Relaxed structures from a DFT study of the aqueous cleavage of the Si-O bond of SiF3-OB(OH)3⁻ (a cluster model of borosilicate glass) by water; 3 further explicit waters

They can include metastable forms and fragments. Learned potentials proposed many of the starting structures.

The reactants' complex (1 B, 3 F, 11 H, 8 O and 1 Si atoms, charge -1, singlet), relaxed in B3LYP-D4 in a continuum of water:
24
pbc="F F F"
O -0.996 -0.867 0.342
B -1.065 0.304 -0.519
O -2.107 1.171 0.029
O -1.287 -0.019 -1.942
O 0.259 1.042 -0.539
Si 1.638 1.209 0.161
F 1.948 2.729 0.542
F 2.864 0.782 -0.769
F 1.852 0.393 1.513
O -1.123 2.164 2.433
O 0.874 -1.247 -2.989
O 1.313 -2.256 -0.48
O -0.691 -0.58 3.019
H -0.254 -1.449 0.073
H -2.307 1.889 -0.587
H -2.085 -0.556 -2.046
H -1.499 1.917 1.556
H -0.916 1.286 2.818
H 1.511 -0.555 -3.224
H 0.07 -0.758 -2.663
H 1.292 -3.224 -0.514
H 1.251 -1.963 -1.424
H 0.257 -0.709 3.174
H -0.799 -0.701 2.037

The products' complex (1 B, 3 F, 11 H, 8 O and 1 Si atoms, charge -1, singlet), relaxed in B3LYP-D4 in a continuum of water:
24
pbc="F F F"
O -0.546 2.401 1.522
B -1.358 1.585 0.691
O -2.599 2.209 0.406
O -0.537 1.554 -0.855
O -1.447 0.186 0.991
Si 2.104 -0.44 0.845
F 2.298 -2.063 0.359
F 3.702 -0.38 1.212
F 1.962 1.181 1.381
O 1.599 0.035 -0.672
O 0.602 -1.829 -2.36
O -1.805 -1.517 -1.112
O 0.98 -0.872 2.014
H 0.355 2.041 1.611
H -3.227 1.591 0.009
H -0.29 2.45 -1.138
H 0.319 1.021 -0.816
H 0.503 -1.482 -3.26
H 0.811 -1.825 2.055
H -0.299 -1.752 -1.952
H -1.692 -0.902 -0.341
H -0.655 -0.162 1.451
H 1.38 -0.694 -1.309
H -2.159 -2.336 -0.733

An intermediate (1 B, 3 F, 11 H, 8 O and 1 Si atoms, charge -1, singlet), relaxed in B3LYP-D4 in a continuum of water:
24
pbc="F F F"
O -2.138 0.816 1.223
B -0.896 0.097 1.257
O 0.255 1.247 1.091
O -0.632 -0.53 2.518
O -0.795 -0.746 0.079
Si 0.148 -1.996 -0.428
F 0.793 -2.319 1.136
F -0.503 -3.508 -0.402
F -0.411 -1.835 -2.036
O -0.205 2.715 -1.059
O -1.826 0.753 -1.999
O 1.732 -1.726 -0.932
O 2.695 0.298 0.658
H -2.307 1.255 2.068
H 0.088 1.837 0.292
H -0.006 -1.261 2.383
H -0.727 3.507 -0.859
H -0.833 2.091 -1.508
H -1.531 0.349 -2.83
H -1.503 0.133 -1.299
H 1.808 -1.516 -1.875
H 3.117 -0.073 1.448
H 2.489 -0.479 0.084
H 1.189 0.889 0.99

An intermediate (1 B, 3 F, 11 H, 8 O and 1 Si atoms, charge -1, singlet), relaxed in B3LYP-D4 in a continuum of water:
24
pbc="F F F"
O 1.387 0.157 1.144
B 0.03 0.739 0.991
O 0.168 2.002 0.236
O -0.595 0.938 2.319
O -0.892 -0.125 0.25
Si -0.977 -1.397 -0.715
F -2.007 -2.311 0.273
F -2.114 -1.369 -1.882
F 0.128 -2.598 -0.662
O 0.164 -0.67 -2.044
O 2.603 -0.543 -1.104
O -1.775 -1.459 3.004
O -0.256 1.887 -2.375
H 1.373 -0.587 1.763
H 0.858 2.57 0.605
H 0.014 1.377 2.929
H 1.138 -0.649 -1.773
H -0.062 0.286 -2.279
H 3.099 0.21 -1.459
H 2.249 -0.239 -0.218
H -1.912 -1.823 2.111
H -1.339 -0.589 2.828
H -1.172 2.155 -2.546
H -0.111 2.036 -1.396

An intermediate (1 B, 3 F, 11 H, 8 O and 1 Si atoms, charge -1, singlet), relaxed in B3LYP-D4 in a continuum of water:
24
pbc="F F F"
O 1.642 -0.164 -0.857
B 0.631 0.877 -0.733
O 0.385 1.621 -1.967
O 1.033 1.724 0.381
O -0.754 0.262 -0.395
Si -2.001 -0.676 -1.394
F -1.195 -2.055 -1.042
F -3.194 -1.547 -2.2
F -3.086 -0.243 -0.249
O -1.662 0.201 -2.734
O -0.645 -0.837 2.03
O 1.617 -2.107 1.078
O 0.962 1.173 3.053
H 1.517 -0.682 -1.665
H 1.202 1.762 -2.466
H 0.538 2.555 0.357
H -0.739 -0.088 0.547
H -0.9 0.829 -2.626
H -0.198 -0.142 2.565
H 0.097 -1.439 1.782
H 1.665 -1.426 0.359
H 1.491 -2.95 0.618
H 1.039 1.403 2.092
H 0.555 1.949 3.466
